Relaxed structures: MgNi on amorphous ZrO2

The learned potential PET-MAD made the oxide and the electrode by melting and quenching. DFT then relaxed the atoms toward forces of 0.1 eV/Å.

A periodic stack of oxide and electrode (Mg36Ni35O84Zr42), relaxed in r2SCAN:
197
Lattice="10.5 0 0 0 10.5 0 0 0 25.2077" pbc="T T T"
Zr 9.562 9.331 0.224
Zr 1.149 6.235 0.352
O 3.133 7.563 0.533
O 8.002 7.724 0.491
Zr 10.069 2.445 0.645
Zr 6.83 1.114 0.909
O 3.255 0.341 1.01
O 0.457 4.407 0.974
O 5.14 2.664 1.065
O 0.06 0.393 1.29
O 7.909 2.869 1.257
O 0.15 7.785 1.325
Zr 6.504 4.409 1.516
O 5.212 8.638 1.476
O 4.827 5.776 1.648
O 7.849 9.977 1.608
O 2.451 2.605 1.893
Zr 7.058 8.201 2.226
O 2.067 6.064 2.273
Zr 1.708 0.201 2.4
O 7.543 5.939 2.432
Zr 3.877 7.365 2.635
O 2.46 8.856 2.604
O 10.363 2.587 2.799
O 5.912 0.946 2.89
Zr 4.287 2.395 3.022
Zr 1.324 4.175 2.955
O 5.852 3.814 3.399
Zr 0.836 7.651 3.398
O 10.435 5.766 3.626
O 0.365 9.64 3.698
O 5.576 7.754 3.834
O 8.479 8.08 3.849
O 2.817 1.012 3.94
O 3.172 4.013 3.929
O 8.471 0.756 4.183
Zr 8.519 6.012 4.152
O 2.579 7.199 4.489
Zr 9.636 2.404 4.695
O 8.387 4.021 4.682
Zr 6.547 0.709 4.878
O 0.852 3.569 4.982
O 4.906 2.066 5.066
Zr 9.499 9.662 5.218
Zr 6.288 3.952 5.373
O 6.877 6.025 5.462
O 5.04 9.915 5.564
O 0.117 7.806 5.679
Zr 3.412 0.549 5.768
O 10.378 0.91 5.919
Zr 2.683 3.938 5.91
Zr 5.993 7.922 5.87
O 7.474 9.541 5.99
O 7.201 2.233 6.169
O 4.629 4.491 6.332
Zr 2.243 7.586 6.414
O 2.205 9.664 6.522
O 4.257 7.418 6.683
O 2.735 2.147 6.884
O 2.143 5.53 7.026
Mg 0.822 0.337 7.609
Mg 9.841 7.601 7.705
Mg 4.681 5.77 7.819
Mg 7.701 9.721 8.045
Mg 7.047 2.478 8.168
Mg 3.235 2.324 8.816
Ni 6.754 7.039 8.823
Mg 1.429 5.137 8.896
Mg 8.486 5.008 9.192
Ni 9.85 9.887 9.41
Ni 6.033 4.814 9.699
Ni 8.625 7.981 9.85
Mg 1.348 8.365 9.818
Ni 7.168 0.826 9.968
Ni 1.605 0.602 10.066
Ni 10.247 6.399 10.086
Ni 6.355 8.977 10.117
Mg 4.107 10.235 10.068
Mg 9.762 1.816 10.172
Ni 5.514 2.543 10.173
Mg 4.409 7.205 10.519
Ni 1.533 3.064 10.562
Mg 3.788 4.44 10.918
Ni 10.248 4.38 11.198
Ni 3.513 1.929 11.287
Ni 1.702 5.913 11.418
Mg 7.122 6.659 11.468
Ni 5.671 0.79 11.742
Mg 7.529 3.252 11.733
Mg 8.119 9.757 11.715
Ni 0.165 9.909 11.669
Ni 1.449 1.247 12.25
Ni 5.442 8.99 12.301
Mg 10.027 7.356 12.376
Mg 2.457 8.302 12.544
Mg 1.881 3.498 13.021
Mg 3.617 0.336 13.267
Mg 9.648 1.485 13.375
Mg 5.062 2.961 13.423
Ni 7.245 8.116 13.677
Mg 9.708 4.717 13.807
Ni 9.475 9.311 13.822
Ni 1.111 10.125 13.811
Mg 6.519 0.37 14.046
Mg 2.48 5.897 14.15
Mg 6.789 5.544 14.292
Ni 7.749 3.047 14.476
Ni 0.844 7.947 14.646
Mg 4.77 8.153 14.657
Ni 1.605 1.672 14.871
Ni 9.036 7.183 14.948
Ni 3.325 3.566 15.372
Ni 4.067 1.369 15.468
Ni 1.077 4.002 15.531
Ni 9.796 2.624 15.622
Ni 8.058 9.362 15.556
Ni 10.262 0.21 15.718
Ni 8.03 1.123 15.875
Mg 2.455 9.825 15.93
Ni 0.388 6.117 16.024
Ni 6.84 7.435 16.208
Ni 2.449 7.341 16.299
Mg 6.055 2.853 16.407
Mg 4.687 5.83 16.477
Mg 8.575 5.17 16.611
Mg 5.738 10.12 16.761
Mg 10.336 8.456 16.991
Mg 2.02 2.032 17.323
Mg 2.21 5.02 17.436
Ni 7.928 9.14 17.749
Mg 9.527 1.465 17.887
O 6.305 3.596 18.265
O 4.081 5.434 18.408
O 3.526 2.139 18.678
Zr 6.563 7.149 18.719
O 5.557 10.429 18.675
O 8.163 5.733 18.809
O 0.718 1.627 18.964
Zr 2.882 7.381 18.961
O 0.481 8.181 18.987
O 2.738 9.508 19.121
O 1.594 5.684 19.196
O 8.249 2.038 19.266
Zr 10.247 6.257 19.324
Zr 4.615 3.743 19.375
O 7.593 8.673 19.592
Zr 7.204 0.409 19.779
Zr 3.997 0.499 19.797
Zr 7.787 3.896 19.771
O 4.822 7.601 19.803
Zr 0.807 10.14 19.763
O 9.299 10.305 20.126
O 9.878 4.346 20.317
O 5.542 1.773 20.64
Zr 1.129 2.826 20.739
O 6.041 4.539 20.711
O 3.025 3.687 20.783
O 2.205 0.895 20.99
O 2.62 7.286 21.194
O 9.898 7.005 21.298
Zr 8.708 8.819 21.428
O 4.778 9.96 21.498
O 0.56 9.423 21.691
O 8.063 3.428 21.825
O 7.485 0.346 21.908
Zr 4.552 7.963 21.869
O 6.788 8.012 21.945
O 0.008 1.677 22.065
O 1.05 4.334 22.263
Zr 9.65 4.901 22.592
Zr 5.394 1.086 22.749
Zr 2.995 4.467 22.678
O 4.702 5.719 22.705
Zr 1.25 7.72 22.681
Zr 6.296 4.209 22.811
O 7.791 5.721 22.874
Zr 1.548 0.432 23.01
Zr 8.653 1.749 22.974
O 4.542 2.998 23.034
O 3.005 8.864 23.156
O 8.733 8.81 23.508
O 3.504 0.746 23.673
O 6.804 2.338 23.757
O 2.376 6.298 23.773
Zr 7.263 7.379 23.838
O 10.392 6.408 23.875
O 9.464 3.431 24.034
O 5.254 7.838 24.042
O 0.752 9.361 24.242
O 5.788 0.069 24.657
O 1.215 1.829 24.655
O 8.796 0.889 24.819
O 6.241 5.154 24.793
O 3.164 4.342 24.869
Zr 4.297 6.102 24.876
Zr 4.031 9.405 25.005
Zr 3.192 2.317 25.091

A periodic stack of oxide and electrode (Mg36Ni35O84Zr42), relaxed in r2SCAN:
197
Lattice="10.5 0 0 0 10.5 0 0 0 25.5632" pbc="T T T"
O 5.773 10.053 0.141
O 5.845 7.14 0.161
Zr 7.231 5.724 0.339
Zr 7.172 1.215 0.366
Zr 2.213 3.174 0.547
O 3.183 1.325 0.642
Zr 9.648 3.384 0.75
O 0.83 4.785 1.149
Zr 9.343 8.926 1.351
O 3.324 6.678 1.49
O 0.38 7.313 1.56
O 8.831 5.173 1.716
O 0.499 2.277 1.808
O 7.976 2.772 1.766
Zr 2.288 8.554 1.817
O 6.004 1.197 2.134
O 6.104 5.113 2.1
O 0.671 9.787 2.057
O 3.5 3.393 2.288
O 8.787 0.191 2.376
O 3.789 9.767 2.473
Zr 4.042 1.357 2.551
O 8.305 7.838 2.676
Zr 4.067 5.316 2.896
Zr 0.216 5.76 2.944
Zr 0.196 0.885 3.224
Zr 7.605 4.298 3.246
O 2.199 1.261 3.704
O 6.312 9.496 3.746
Zr 7.389 0.806 3.784
O 2.445 8.102 3.816
O 1.975 5.387 3.924
O 6.506 2.856 4.041
O 4.878 6.87 3.961
O 9.513 4.634 4.146
O 9.213 1.922 4.209
Zr 4.433 8.884 4.331
Zr 7.516 8.043 4.506
O 4.529 0.869 4.629
O 10.347 7.109 4.581
O 4.315 4.371 4.834
O 7.296 5.835 4.878
O 8.591 9.704 4.884
O 0.549 0.074 5.316
Zr 1.709 7.297 5.517
Zr 2.519 0.844 5.632
Zr 5.547 2.4 5.777
Zr 2.362 4.135 5.818
O 7.266 1.335 5.861
O 5.749 8.081 5.913
O 0.999 2.571 5.974
Zr 9.284 5.697 5.969
Zr 5.376 5.938 6.001
O 3.285 9.399 5.981
Zr 9.484 2.075 6.19
O 3.292 6.31 6.284
O 3.514 2.439 6.515
O 0.763 5.495 6.491
O 8.579 7.628 6.516
Zr 9.789 9.36 6.481
O 8.8 3.835 6.776
O 5.858 4.046 6.902
O 0.937 8.347 7.073
O 9.322 0.522 7.515
Mg 4.707 8.799 7.537
Mg 7.391 4.168 8.195
Mg 2.994 5.78 8.209
Mg 4.461 3.259 8.403
Mg 7.871 7.492 8.513
Mg 7.774 0.307 8.81
Ni 5.624 6.213 8.873
Mg 10.385 5.526 8.982
Mg 1.442 8.208 9.042
Ni 5.174 0.492 9.057
Ni 5.973 8.82 9.716
Ni 6.451 2.211 9.805
Ni 3.79 7.466 9.822
Mg 1.511 3.207 10.082
Ni 8.152 5.659 10.218
Ni 4.006 4.995 10.345
Ni 1.881 5.928 10.443
Ni 6.272 4.313 10.511
Ni 9.932 7.537 10.56
Mg 8.687 3.073 10.741
Ni 8.105 9.067 10.791
Mg 0.113 10.312 10.864
Mg 3.953 9.715 11.009
Ni 6.326 0.284 11.139
Mg 4.28 2.272 11.147
Mg 5.665 6.792 11.382
Mg 10.305 5.294 11.967
Mg 1.697 7.845 12.008
Ni 0.205 2.264 12.149
Ni 2.53 4.231 12.093
Ni 8.115 7.056 12.086
Ni 6.588 2.475 12.341
Mg 8.517 0.657 12.455
Ni 5.007 4.476 12.46
Ni 7.458 4.832 12.522
Ni 9.688 8.641 12.752
Mg 2.216 0.767 12.997
Mg 6.707 8.98 13.063
Ni 5.056 0.666 13.159
Ni 3.819 2.73 13.617
Ni 6.172 6.359 13.787
Mg 8.784 3.157 13.943
Mg 1.248 3.431 14.143
Mg 3.458 5.556 14.159
Mg 3.961 8.808 14.177
Ni 10.433 1.105 14.331
Mg 8.7 6.561 14.422
Ni 7.101 0.959 14.591
Mg 5.993 3.549 14.605
Mg 0.892 8.343 14.934
Mg 8.803 9.625 14.986
Ni 6.148 9.328 15.539
Ni 5.273 7.095 15.747
Mg 4.953 1.1 15.802
Ni 3.094 2.885 15.792
Mg 2.095 0.537 15.996
Ni 7.064 5.336 15.972
Ni 8.742 1.796 16.126
Ni 1.865 4.847 16.194
Ni 2.941 7.04 16.205
Ni 0.503 2.458 16.361
Ni 10.302 0.038 16.732
Mg 9.668 4.658 16.821
Mg 4.478 4.935 16.953
Mg 7.391 7.566 17.096
Ni 7.601 10.496 17.064
Mg 4.197 8.987 17.188
Ni 1.569 8.83 17.271
Mg 6.906 3.058 17.507
Mg 2.309 2.9 18.196
O 0.488 5.335 18.275
O 7.917 8.955 18.433
Mg 9.582 1.858 18.544
Zr 2.228 6.472 18.583
O 3.48 4.714 18.718
Zr 9.958 9.19 18.813
O 4.332 9.8 18.958
O 5.981 3.336 19.282
O 1.433 8.41 19.28
O 8.936 3.508 19.587
Zr 6.282 9.602 19.555
O 9.724 0.38 19.922
O 9.493 6.931 19.977
O 2.759 2.378 20.164
Zr 10.265 5.056 20.166
O 3.928 7.312 20.233
Zr 4.308 3.922 20.351
Zr 3.028 9.146 20.445
O 7.005 0.607 20.614
O 1.653 5.78 20.558
O 6.892 7.958 20.687
Zr 7.255 3.769 20.852
O 5.77 5.27 21.141
O 4.882 9.583 21.431
Zr 8.837 0.516 21.739
O 1.877 10.331 21.748
O 5.542 2.801 21.831
O 8.677 5.073 21.75
Zr 8.592 7.202 21.763
Zr 5.252 7.357 21.888
Zr 1.971 2.015 22
O 0.644 3.94 21.994
O 9.557 9.06 22.024
O 8.108 2.453 22.201
O 3.219 3.935 22.235
O 2.408 7.836 22.271
Zr 5.695 0.799 22.426
Zr 2.105 5.719 22.519
O 10.47 1.455 22.579
O 0.002 6.804 22.933
Zr 0.824 8.822 23.007
O 7.062 7.226 23.112
O 7.324 10.257 23.095
O 3.509 1.45 23.217
O 4.198 6.014 23.195
Zr 9.621 3.349 23.265
Zr 4.893 3.663 23.718
O 4.858 8.494 23.758
O 5.729 1.821 24.476
O 6.458 4.557 24.527
O 1.937 6.253 24.543
Zr 6.893 8.706 24.585
O 0.758 3.042 24.69
O 9.285 4.875 24.727
Zr 4.109 0.005 24.751
O 8.685 2.253 24.899
O 0.24 8.631 24.892
Zr 3.905 7.037 24.99
O 3.609 4.161 25.135
Zr 0.042 6.494 25.161
O 2.95 8.829 25.422
O 8.486 7.382 25.489
O 8.245 9.99 25.558

A periodic stack of oxide and electrode (Mg36Ni35O84Zr42), relaxed in r2SCAN:
197
Lattice="10.5 0 0 0 10.5 0 0 0 25.8629" pbc="T T T"
Zr 7.215 9.32 0.036
Zr 4.245 0.53 0.122
O 2.63 2.12 0.111
O 5.223 2.424 0.16
Zr 3.539 4.055 0.222
O 5.204 5.316 0.201
Zr 7.387 2.032 0.366
O 9.197 3.147 0.413
O 1.307 8.067 0.492
O 8.508 0.357 0.836
O 9.098 8.458 0.825
O 0.465 0.966 0.893
O 2.567 5.668 1.105
O 2.699 10.231 1.075
O 6.019 0.162 1.209
O 7.442 5.989 1.234
O 10.323 5.779 1.746
Zr 5.442 6.687 1.69
O 0.989 3.373 1.823
O 4.164 8.214 1.898
O 6.746 8.322 2.04
Zr 2.094 1.605 2.163
O 7.178 2.963 2.201
Zr 1.99 8.701 2.308
O 3.623 3.625 2.356
Zr 9.4 3.775 2.382
Zr 8.757 7.117 2.38
Zr 9.739 10.447 2.437
O 4.127 1.116 2.475
Zr 1.921 4.91 2.929
Zr 5.213 9.731 3.003
Zr 5.396 2.593 3.084
O 1.259 0 3.208
O 10.347 8.43 3.209
O 9.709 1.984 3.345
O 8.348 5.156 3.444
O 2.061 6.911 3.494
O 5.467 6.074 3.57
O 6.165 0.871 4.017
O 3.451 9.502 4.002
O 0.143 4.362 4.167
O 8.649 10.094 4.229
O 2.07 2.153 4.375
O 8.285 7.333 4.592
O 5.191 3.274 4.947
O 2.734 4.863 4.872
O 5.987 8.914 4.863
Zr 2.228 0.112 5.184
Zr 5.986 6.932 5.221
Zr 0.026 2.47 5.261
Zr 9.069 5.446 5.256
Zr 9.923 8.732 5.3
Zr 2.204 6.822 5.49
Zr 7.21 10.394 5.538
O 0.231 0.51 5.705
O 0.075 6.689 5.808
O 1.503 8.761 5.785
O 8.733 3.446 5.887
Zr 3.246 3.258 6.059
O 4.161 7.004 6.125
O 7.096 5.554 6.338
Zr 6.657 3.396 6.5
O 3.285 1.161 6.555
O 1.258 3.292 6.726
O 8.512 9.21 6.715
O 6.955 1.432 6.874
O 4.724 3.612 7.434
Mg 3.788 6.74 8.073
Mg 1.078 4.524 8.27
Mg 3.39 0.742 8.467
Mg 7.089 6.153 8.49
Mg 8.565 8.802 8.664
Mg 7.063 1.314 8.892
Mg 5.029 4.09 9.371
Mg 0.92 7.447 9.74
Mg 8.48 3.863 9.764
Mg 5.186 9.191 9.832
Ni 2.686 5.459 10.04
Ni 5.051 6.687 10.037
Mg 0.035 0.278 10.34
Ni 9.054 6.388 10.317
Ni 7.171 7.865 10.519
Ni 0.334 4.835 10.599
Ni 7.69 10.188 10.658
Ni 2.754 10.317 10.682
Mg 2.576 2.527 10.877
Ni 6.838 5.563 11.028
Ni 9.44 8.624 11.164
Mg 5.153 1.228 11.314
Ni 7.96 1.897 11.268
Ni 6.322 3.443 11.699
Ni 4.428 5.153 11.677
Mg 3.199 7.59 11.743
Ni 1.167 9.024 11.893
Mg 10.352 2.699 12.029
Ni 2.089 4.539 12.162
Ni 5.607 7.306 12.237
Ni 8.758 4.689 12.255
Mg 0.375 6.515 12.53
Ni 9.107 0.286 12.555
Mg 8.054 7.185 12.745
Ni 4.234 3.219 12.905
Mg 6.719 9.703 12.999
Mg 2.641 0.142 13.353
Mg 7.886 2.653 13.746
Mg 6.11 5.131 13.679
Ni 2.139 2.808 13.761
Ni 0.207 4.289 13.929
Mg 10.264 9.071 14.007
Ni 2.058 8.091 14.071
Mg 3.056 5.598 14.167
Mg 5.122 1.49 14.479
Ni 8.806 5.658 14.464
Mg 4.965 8.014 14.635
Mg 0.087 1.439 14.696
Ni 8.317 0.063 14.846
Ni 3.771 3.495 15.466
Mg 0.559 6.37 15.499
Ni 2.576 1.382 15.734
Mg 8.139 8.085 15.732
Ni 1.338 3.53 15.812
Ni 6.094 3.663 15.817
Ni 6.175 10.115 15.782
Ni 1.607 9.643 15.866
Ni 7.045 5.851 15.994
Ni 7.357 1.754 16.127
Ni 4.728 5.752 16.073
Ni 3.003 7.572 16.165
Mg 9.012 3.938 16.282
Ni 3.914 9.908 16.414
Ni 9.924 10.1 16.531
Mg 4.883 1.747 17.222
Mg 0.59 1.767 17.497
Mg 2.644 4.959 17.454
Mg 5.569 7.949 17.608
Mg 7.693 10.314 17.782
Mg 0.886 8.209 17.928
Mg 6.023 4.786 18.066
Zr 3.59 10.004 18.805
O 1.598 6.359 18.857
O 6.94 8.854 18.889
O 4.375 1.442 19.203
O 3.881 4.661 19.153
O 1.666 9.638 19.231
O 0.091 1.879 19.397
O 4.25 8.114 19.359
O 9.864 8.09 19.447
O 6.512 3.671 19.596
Zr 10.377 10.29 19.841
Zr 3.304 6.509 20.032
Zr 4.618 3.13 20.305
O 9.469 4.588 20.294
Zr 0.153 6.302 20.397
Zr 7.831 8.148 20.449
O 6.803 6.273 20.603
Zr 0.093 2.891 21.136
Zr 7.594 4.389 21.143
O 8.758 9.968 21.2
O 1.268 4.663 21.287
O 1.778 7.358 21.297
O 0.654 0.773 21.535
O 3.275 2.59 21.73
O 3.955 5.535 21.732
O 9.334 7.093 21.714
O 8.763 2.571 21.946
O 3.382 9.914 21.886
O 5.864 3.624 22.021
O 6.666 8.403 22.216
O 6.326 0.873 22.263
Zr 5.648 6.484 22.536
Zr 2.302 0.961 22.701
Zr 8.393 0.66 22.904
Zr 2.431 4.449 23.012
O 7.541 5.606 22.998
Zr 5.155 9.746 22.971
Zr 2.215 8.142 23.108
O 1.145 2.748 23.169
O 4.239 7.844 23.187
Zr 5.601 2.46 23.648
Zr 8.818 7.376 23.639
O 4.136 0.975 23.897
O 2.218 6.285 23.936
O 4.034 3.82 24.067
O 0.282 7.87 24.082
O 1.762 9.984 24.058
O 8.663 9.397 24.202
O 9.883 1.134 24.282
O 7.004 0.821 24.584
O 7.141 3.391 24.619
O 7.034 7.437 24.825
O 9.354 5.87 24.926
O 5.238 9.439 24.997
O 1.512 4.293 25.08
Zr 7.211 5.36 25.159
Zr 0.473 2.484 25.38
Zr 0.059 9.677 25.466
Zr 0.799 6.254 25.636

A periodic stack of oxide and electrode (Mg36Ni35O84Zr42), relaxed in r2SCAN:
197
Lattice="10.5 0 0 0 10.5 0 0 0 24.7547" pbc="T T T"
Zr 10.488 7.354 0.037
Zr 3.329 9.415 0.024
O 5.898 4.023 0.104
Zr 7.612 5.375 0.136
Zr 7.151 8.764 0.057
O 7.884 0.163 0.231
O 2.2 5.902 0.209
O 8.508 3.193 0.262
Zr 6.771 2.034 0.367
Zr 4.245 5.732 0.499
O 10.332 1.427 1.018
O 8.377 7.291 1.027
O 3.871 7.784 1.128
O 0.493 3.901 1.266
O 10.276 9.224 1.405
O 2.565 10.326 1.588
O 5.185 1.473 1.677
O 3.439 4.169 1.683
O 6.119 9.087 1.913
O 0.36 6.754 2.028
O 8.057 4.763 2.104
O 5.668 6.153 2.063
O 7.585 1.892 2.332
Zr 9.291 3.087 2.281
Zr 1.61 5.178 2.402
Zr 0.847 0.276 2.493
Zr 3.909 2.537 2.832
Zr 4.788 7.789 2.96
Zr 6.554 0.243 3.126
Zr 9.577 8.007 3.117
O 2.134 1.685 3.406
O 3.14 6.514 3.363
O 8.299 9.699 3.399
O 10.031 1.666 3.628
Zr 6.843 5.315 3.564
O 10.402 4.333 3.682
O 5.274 3.88 3.803
O 8.12 6.85 4.07
O 0.273 9.51 4.056
O 2.471 4.076 4.186
O 4.945 1.355 4.34
O 5.483 9.246 4.417
O 5.493 6.598 4.705
Zr 0.85 2.805 4.847
O 0.089 7.015 4.842
O 7.727 4.047 4.924
O 7.438 1.122 4.973
Zr 9.204 0.164 5.096
Zr 3.837 5.314 5.052
Zr 6.163 2.738 5.448
Zr 9.382 5.538 5.572
O 2.665 9.571 5.652
Zr 4.486 10.408 5.948
O 0.22 1.2 5.998
Zr 6.801 7.919 5.998
Zr 1.445 7.976 6.098
O 8.473 9.071 6.12
O 4.769 4.03 6.326
O 10.478 3.986 6.25
O 2.809 6.469 6.296
O 7.756 6.207 6.582
Mg 1.697 0.393 6.972
O 5.459 1.48 6.975
O 5.427 9.04 7.078
Mg 4.098 2.882 7.804
Mg 9.049 8.777 8.05
Mg 0.032 3.95 8.175
Mg 2.579 5.994 8.197
Mg 7.58 5.898 8.512
Ni 0.081 6.656 8.606
Ni 6.431 8.397 8.636
Ni 1.212 8.796 8.551
Mg 5.778 0.681 8.863
Ni 2.853 0.623 9.099
Mg 3.851 8.705 9.128
Mg 0.109 0.739 9.348
Ni 2.062 2.853 9.292
Mg 8.141 2.709 9.668
Ni 5.851 4.057 9.748
Ni 3.651 4.735 10.037
Ni 1.299 4.853 10.05
Ni 5.358 6.536 10.11
Ni 7.95 10.102 10.091
Ni 4.166 2.41 10.334
Ni 9.471 5.227 10.269
Ni 7.714 7.612 10.424
Ni 0.046 2.999 10.727
Mg 1.846 7.01 10.786
Mg 10.038 8.645 10.757
Ni 1.927 9.607 10.801
Ni 5.898 9.107 10.858
Ni 4.094 0.114 11.027
Ni 7.274 5.332 11.028
Ni 1.948 1.452 11.149
Mg 6.492 1.033 11.732
Mg 9.589 0.748 12.052
Mg 5.228 4.184 12.184
Ni 0.382 4.992 12.205
Mg 2.459 3.625 12.329
Mg 3.737 8.455 12.305
Mg 8.483 3.604 12.42
Ni 7.855 9.177 12.377
Mg 6.19 7.141 12.545
Ni 4.178 1.785 12.609
Mg 9.2 6.768 12.633
Ni 1.198 8.376 12.849
Ni 0.22 2.709 13.098
Mg 2.017 0.372 13.361
Ni 6.214 2.355 13.826
Mg 2.283 6.204 13.751
Ni 9.791 9.262 13.754
Mg 5.018 10.316 14.105
Mg 6.867 4.988 14.412
Mg 7.947 0.419 14.621
Ni 10.421 0.957 14.638
Ni 3.962 2.62 14.736
Mg 10.286 4.676 14.718
Ni 4.339 4.932 14.659
Ni 4.675 7.297 14.699
Ni 2.769 8.79 14.696
Ni 1.638 2.654 14.874
Ni 8.298 2.885 14.852
Ni 0.258 7.315 14.908
Mg 7.904 7.992 15.009
Mg 0.137 9.436 16.204
Mg 6 2.477 16.304
Mg 2.808 0.914 16.351
Mg 2.635 7.213 16.535
Mg 9.933 2.411 16.618
Mg 2.734 4.17 16.611
Ni 8.048 4.324 16.581
Mg 5.528 5.593 16.847
Mg 5.381 8.645 16.786
Mg 9.707 6.196 17.137
O 7.935 5.68 18.227
O 5.429 7.116 18.184
O 0.446 9.529 18.164
O 5.905 2.021 18.346
O 0.308 2.479 18.325
O 5.488 9.901 18.303
O 2.917 1.015 18.409
O 2.91 7.943 18.548
O 5.178 4.495 18.708
Zr 7.296 0.416 18.817
O 2.606 4.268 18.796
O 0.332 6.057 18.808
Zr 7.253 3.647 18.901
Zr 0.719 0.774 19.296
Zr 3.863 6.08 19.301
Zr 0.956 7.945 19.284
Zr 4.122 2.763 19.374
Zr 7.096 7.033 19.389
O 7.886 8.861 19.44
Zr 3.863 9.9 19.425
Zr 0.623 4.091 19.541
O 9.299 0.602 19.927
O 8.977 3.931 20.194
O 1.952 9.772 20.344
O 1.455 2.23 20.616
O 4.18 1.096 20.701
O 5.511 6.383 20.688
O 6.435 3.182 20.809
O 6.894 0.341 20.858
O 2.559 6.854 20.89
O 10.498 8.485 21.023
O 8.256 6.889 21.142
O 3.767 3.728 21.217
O 4.622 9.024 21.159
Zr 8.252 1.987 21.325
O 0.676 4.907 21.384
Zr 8.585 9.15 21.423
Zr 9.153 5.232 21.955
Zr 1.929 8.659 22.121
Zr 5.347 0.269 22.327
Zr 2.541 1.929 22.329
Zr 5.272 7.405 22.399
O 9.1 0.33 22.467
Zr 5.51 3.71 22.536
O 9.439 3.197 22.563
O 6.788 8.855 22.603
Zr 2.222 5.542 22.68
O 7.274 4.918 22.824
O 3.059 10.402 22.839
O 0.843 6.962 22.932
O 6.821 1.877 23.04
O 4.409 2.072 23.211
O 4.323 5.41 23.154
O 3.443 7.779 23.259
O 0.867 1.302 23.444
O 1.894 3.632 23.372
O 9.109 8.563 23.702
O 9.532 5.547 24.047
O 1.208 9.115 24.085
Zr 0.083 3.035 24.192
O 5.238 9.899 24.231
O 6.119 6.911 24.309
Zr 9.955 10.43 24.283
